Relaxed structures: amorphous Fe55Co24B16Ta5

A learned potential made each cell by melting and quenching, and DFT then relaxed it at 0 K.

A cell of the glass, with its volume free (B16Co23Fe54Ta5), relaxed in r2SCAN:
98
Lattice="10.2415 0 0 0 10.2415 0 0 0 10.2415" pbc="T T T"
B 9.101 3.421 0.15
Co 1.072 9.592 0.057
B 0.626 3.317 0.288
Co 7.114 4.032 0.374
B 9.34 9.534 0.446
Co 10.08 1.377 0.523
Co 2.16 1.787 0.513
Fe 1.737 5.061 0.792
B 3.734 4.614 0.925
Co 4.052 6.599 1.078
Fe 3.967 0.641 1.273
Ta 5.525 8.671 1.267
Fe 7.779 0.289 1.464
Co 0.398 7.485 1.529
Fe 8.333 8.041 1.486
B 10.057 4.272 1.558
Fe 2.635 8.894 1.761
Fe 6.19 2.408 2.022
Fe 8.628 2.569 1.972
Fe 5.551 4.869 1.957
Fe 3.71 2.949 2.15
B 2.291 6.771 2.053
Fe 8.481 5.456 2.157
Fe 1.21 2.935 2.511
Ta 10.161 10.018 2.568
Fe 6.645 6.845 2.714
Co 5.904 0.222 2.915
Co 3.158 5.054 2.92
Fe 2.217 0.73 3.102
Fe 0.736 5.686 3.106
B 4.196 1.25 3.17
Co 4.017 7.504 3.32
Fe 7.692 9.099 3.475
Fe 9.47 3.742 3.695
Fe 9.503 7.615 3.747
Co 1.665 7.914 3.673
B 4.855 3.89 3.77
B 5.739 8.533 3.797
Fe 7.972 1.434 3.995
Fe 7.043 4.07 4.059
Co 5.562 2.076 4.328
Fe 5.214 5.809 4.391
Fe 4.039 9.841 4.383
Fe 0.334 1.611 4.528
Ta 3.004 2.673 4.73
B 9.141 10.043 4.687
Fe 1.036 4.265 4.992
Co 9 5.668 5.019
Co 2.887 5.928 5.078
Fe 7.035 7.178 5.106
Co 0.781 9.391 5.124
B 5.015 8.041 5.32
Co 6.413 9.868 5.43
Fe 2.855 8.227 5.667
Fe 0.748 6.702 5.862
Fe 8.861 8.431 5.929
Fe 9 3.129 5.981
Co 6.996 2.127 6.109
Fe 4.912 3.872 6.084
Fe 2.389 0.462 6.302
Fe 4.774 1.298 6.383
Fe 7.115 5.038 6.413
Fe 9.635 0.715 6.578
Co 1.133 2.574 6.677
Fe 4.865 6.465 6.723
Fe 2.597 4.678 6.976
B 3.129 2.499 7.125
Fe 4.513 9.203 7.11
Fe 10.226 4.689 7.213
Fe 6.673 7.949 7.45
Fe 8.768 6.607 7.627
Fe 2.865 7.176 7.727
Ta 0.816 8.749 7.693
Co 6.75 0.31 7.837
B 8.225 1.878 7.757
B 8.602 8.795 7.887
B 4.16 3.549 8.141
Fe 6.151 2.685 8.192
Fe 8.127 4.075 8.444
Co 5.798 5.034 8.438
Fe 1.514 0.942 8.527
Fe 4.059 1.274 8.646
Fe 9.996 2.63 8.603
Co 1.054 6.075 8.606
Co 9.285 0.174 8.853
Fe 2.175 3.359 9.004
B 5.419 9.427 9
Fe 3.603 5.375 9.23
Fe 4.928 7.403 9.16
Fe 3.319 9.415 9.438
Co 9.601 7.867 9.541
Fe 7.422 9.043 9.648
Fe 7.809 1.856 9.825
Co 9.563 5.384 10.005
Ta 7.131 6.429 10.091
Fe 2.112 7.415 10.087
Fe 5.841 0.786 10.229
Fe 4.79 3.126 10.189

A cell of the glass, with its volume free (B16Co25Fe56Ta5), relaxed in r2SCAN:
102
Lattice="10.3662 0 0 0 10.3662 0 0 0 10.3662" pbc="T T T"
B 2.948 1.074 0.279
Fe 2.324 5.41 0.335
Fe 8.807 5.582 0.321
Fe 2.423 9.348 0.345
Fe 7.508 3.13 0.513
Fe 9.842 2.894 0.636
Fe 5.026 3.128 0.703
Fe 6.745 7.472 0.79
Fe 4.536 5.718 1.124
Fe 8.85 9.437 1.115
B 9.256 7.448 1.192
B 3.28 4.045 1.39
Co 4.585 8.429 1.414
Fe 4.471 0.556 1.461
Fe 0.928 0.836 1.516
Co 6.563 9.863 1.48
B 6.339 1.624 1.714
Fe 6.813 5.094 1.699
Co 0.654 8.703 1.705
Fe 2.623 7.306 1.785
Co 1.153 3.947 1.94
Fe 8.403 1.144 2.078
Fe 0.325 6.173 2.097
Fe 2.818 2.298 2.332
Co 9.048 4.495 2.493
B 4.952 2.224 2.664
Co 8.022 6.901 2.749
Fe 2.599 9.681 2.845
Fe 7.33 3.004 3.035
Fe 4.967 4.23 3.036
Fe 5.455 6.794 3.022
B 9.562 8.136 2.985
Fe 2.798 5.225 3.224
Fe 10.197 2.425 3.264
B 3.965 0.928 3.378
Fe 7.735 9.241 3.439
Fe 5.178 9.297 3.534
Co 10.24 10.114 3.543
Fe 6.155 1.064 3.841
Fe 1.009 7.633 3.892
B 1.818 3.295 3.971
Fe 7.033 5.185 4.114
Fe 3.552 7.756 4.138
Fe 1.764 1.108 4.221
Fe 0.547 4.967 4.293
Fe 3.871 2.717 4.616
Co 8.43 1.1 4.785
Co 8.87 3.768 4.835
B 2.4 6.387 4.963
Co 9.078 6.415 4.952
Co 3.883 0.118 5.099
Fe 6.545 7.386 5.162
Fe 6.378 3.161 5.323
Fe 4.683 5.472 5.253
Fe 9.214 8.831 5.332
Co 6.553 9.666 5.499
Co 0.501 2.586 5.615
B 4.642 8.653 5.643
Ta 1.755 9.236 5.659
Fe 2.426 4.504 5.805
Fe 0.812 6.807 6.199
Fe 5.42 1.324 6.434
Fe 10.281 0.502 6.628
Fe 2.61 1.69 6.603
Ta 7.62 5.096 6.646
Fe 3.464 7.235 6.655
Fe 8.553 2.448 6.805
Fe 10.362 4.472 6.836
Co 4.514 3.569 6.859
Co 7.635 0.268 7.326
Fe 7.866 7.868 7.269
Fe 3.829 10.025 7.337
B 3.773 5.334 7.422
Fe 5.615 8.63 7.524
Co 5.636 6.121 7.615
Fe 10.173 8.538 7.6
Co 2.256 3.579 7.96
Co 9.672 6.241 8.09
Fe 1.934 5.973 8.163
B 5.754 0.423 8.289
Fe 0.28 2.39 8.256
Fe 2.115 8.669 8.266
Ta 6.425 2.87 8.38
B 8.726 9.6 8.682
Co 2.022 0.696 8.798
Fe 4.064 1.887 8.816
Fe 8.675 3.976 8.821
B 7.825 6.154 8.755
B 6.532 7.342 9.02
Co 4.116 4.465 9.228
Fe 8.654 1.303 9.347
Co 6.848 9.374 9.416
Fe 0.482 4.572 9.529
Ta 4.066 7.252 9.488
Co 8.65 7.824 9.619
Co 0.082 9.818 9.705
Fe 4.368 9.97 9.651
Fe 6.317 5.212 9.766
B 0.457 1.401 9.972
Ta 0.756 7.291 10.019
Co 6.293 1.144 10.138
Co 2.076 2.828 10.297

A cell of the glass, with its volume free (B16Co23Fe54Ta5), relaxed in r2SCAN:
98
Lattice="10.2157 0 0 0 10.2157 0 0 0 10.2157" pbc="T T T"
Fe 0.932 8.078 0.053
B 3.199 7.842 0.268
Fe 8.1 8.12 0.307
Fe 3.062 1.455 0.391
Fe 0.466 5.111 0.417
Co 8.433 5.381 0.849
Fe 8.614 1.524 0.895
Fe 5.213 8.479 0.939
B 2.599 4.789 0.979
Co 4.296 6.09 1.012
Co 9.695 9.648 1.235
Fe 1.032 2.981 1.46
Fe 2.509 9.494 1.464
Fe 3.848 3.227 1.652
Fe 6.237 4.816 1.743
Fe 1.896 6.724 1.683
Co 6.978 10.005 1.731
Fe 9.655 7.103 1.86
Co 8.652 3.454 1.984
Fe 6.319 2.426 2.102
Co 6.773 7.14 2.055
Co 4.448 0.4 2.318
B 2.591 1.566 2.388
Fe 0.527 1.004 2.608
Fe 3.68 7.634 2.812
Fe 0.534 5.081 2.969
Fe 3.14 5.068 3.072
B 5.062 3.986 3.213
Fe 8.416 8.797 3.193
Fe 8.476 1.215 3.319
Fe 8.262 5.406 3.3
Ta 1.026 8.652 3.394
Co 1.896 3.04 3.7
B 3.401 9.42 3.696
Fe 4.178 2.298 3.836
Co 5.683 5.825 3.889
Fe 6.173 1.078 4.019
B 7.353 7.063 3.989
Ta 5.631 8.709 3.968
Co 9.619 3.294 4.058
Fe 6.911 3.489 4.202
Fe 2.155 0.594 4.276
Co 1.77 6.46 4.52
Fe 9.468 7.19 4.603
B 3.848 6.584 4.661
B 7.664 10.021 4.748
B 9.697 5.144 4.951
Fe 3.958 4.458 5.156
Co 9.64 9.824 5.305
Co 0.413 1.761 5.358
Fe 3.216 8.442 5.509
Fe 4.226 0.436 5.554
Fe 7.411 8.144 5.618
Fe 7.983 1.736 5.708
Fe 1.368 4.327 5.664
Fe 7.666 5.654 5.731
B 6.286 0 5.785
B 5.914 4.609 5.771
Fe 2.832 2.368 5.886
Co 5.152 6.479 6.221
Co 0.971 8.158 6.239
Fe 5.392 2.583 6.266
B 7.28 3.671 6.414
B 9.144 8.227 6.505
Co 9.364 3.672 6.552
Fe 1.677 0.172 6.792
Fe 2.584 6.327 6.802
Fe 9.803 6.253 6.778
Fe 5.294 8.686 6.92
Co 7.797 9.827 7.127
B 3.685 9.924 7.416
Co 9.63 1.139 7.464
Fe 1.225 2.58 7.595
Fe 3.449 4.173 7.594
Fe 5.685 0.684 7.719
Co 6.013 4.657 7.804
Fe 7.395 7.182 7.812
Fe 7.543 2.299 8.056
Fe 0.847 4.852 8.123
Fe 3.517 1.712 8.217
B 0.959 7.032 8.169
Fe 2.395 8.469 8.27
Fe 9.844 8.896 8.294
B 5.437 2.784 8.416
Fe 8.306 4.835 8.362
Ta 4.64 6.929 8.705
Fe 6.417 8.986 9.129
Co 8.24 0.238 9.336
Co 9.478 6.623 9.279
Fe 9.691 3.031 9.416
Fe 2.403 6.084 9.466
Co 3.925 9.669 9.482
Ta 0.934 0.688 9.623
Fe 2.198 3.451 9.624
Fe 4.649 4.176 9.837
Co 6.648 6.213 9.88
Fe 7.057 3.515 10.07
Ta 5.709 1.237 10.191

A cell of the glass, with its volume free (B16Co25Fe56Ta5), relaxed in r2SCAN:
102
Lattice="10.3676 0 0 0 10.3676 0 0 0 10.3676" pbc="T T T"
Fe 3.355 9.514 0.064
Co 3.05 5.143 0.224
Co 2.067 7.602 0.237
B 0.431 1.877 0.313
Fe 0.343 10.037 0.341
Co 7.456 3.39 0.477
Co 5.6 9.396 0.498
Fe 9.782 3.719 0.569
B 8.599 7.458 0.759
Fe 0.827 5.646 0.877
Fe 8.363 9.508 1.039
Fe 6.627 6.913 1.117
Fe 1.922 3.108 1.445
Ta 6.566 1.23 1.525
Fe 4.448 3.225 1.493
Co 3.779 0.875 1.739
Co 10.363 7.904 1.665
Co 1.463 0.961 1.918
Fe 9.373 1.739 1.929
Fe 4.556 5.705 1.872
Fe 8.728 5.749 1.863
Fe 2.077 9.159 2.2
B 8.627 3.735 2.265
Fe 4.377 8.053 2.298
Fe 6.538 4.187 2.409
Co 2.227 6.847 2.513
Co 6.538 8.894 2.545
Fe 0.156 4.391 3.04
Fe 2.695 4.666 2.978
Fe 10.033 10.067 3.042
B 0.099 6.494 3.112
Fe 8.53 7.744 3.248
Fe 6.337 6.294 3.398
B 4.64 4.232 3.468
Fe 5.461 2.292 3.591
Fe 3.06 2.413 3.642
Fe 4.82 10.36 3.603
Fe 7.642 0.13 3.709
Fe 0.52 2.038 3.81
Fe 7.987 2.59 3.817
Co 2.356 0.234 4.105
Fe 8.253 4.912 4.107
Fe 0.832 8.343 4.197
Fe 4.18 6.182 4.355
Co 3.242 8.34 4.389
B 1.626 3.713 4.47
Fe 1.627 6.102 4.668
Ta 5.93 8.234 4.925
B 0.491 0.09 4.95
Fe 5.871 4.281 5.21
Fe 9.688 6.463 5.206
Co 9.198 1.333 5.338
Fe 9.036 9.037 5.258
Fe 10.247 4.024 5.448
Ta 6.556 1.661 5.744
Fe 3.967 1.848 5.752
Co 7.341 6.36 5.781
Fe 4.477 9.894 5.927
Fe 1.43 1.922 6.036
Ta 3.075 4.509 6.151
B 5.103 6.22 6.338
Fe 2.137 9.754 6.257
Co 7.985 3.671 6.353
B 1.002 5.779 6.557
Fe 3.008 7.352 6.574
Co 7.265 9.747 6.725
B 9.811 2.492 6.935
Fe 0.448 7.792 6.931
Fe 10.271 10.318 6.946
Co 8.379 7.795 7.32
Co 5.026 3.564 7.524
Fe 0.898 3.927 7.534
Fe 9.447 5.689 7.509
Co 5.369 0.927 7.687
Co 8.328 1.307 7.676
Fe 6.752 5.313 7.735
Ta 5.467 8.155 7.829
B 1.769 0.537 7.946
Fe 3.001 2.236 7.967
Co 3.574 9.964 8.177
Fe 4.265 5.922 8.299
Co 0.298 1.638 8.615
Co 9.045 3.583 8.628
B 3.071 4.272 8.574
Fe 1.719 6.105 8.588
Fe 6.832 2.751 8.715
Co 1.395 8.987 8.708
B 3.219 7.884 8.76
Fe 9.203 9.549 8.829
Fe 6.862 0.063 9.273
B 10.276 5.129 9.369
B 6.117 6.436 9.373
Fe 7.427 8.03 9.48
Fe 10.037 7.328 9.577
Fe 1.359 3.578 9.66
Fe 4.845 1.681 9.827
Fe 8.127 5.622 9.814
Co 2.311 1.197 9.975
Fe 8.732 1.418 10.04
B 3.391 3.154 9.987
Fe 5.489 4.57 10.026
Co 4.5 7.222 10.324
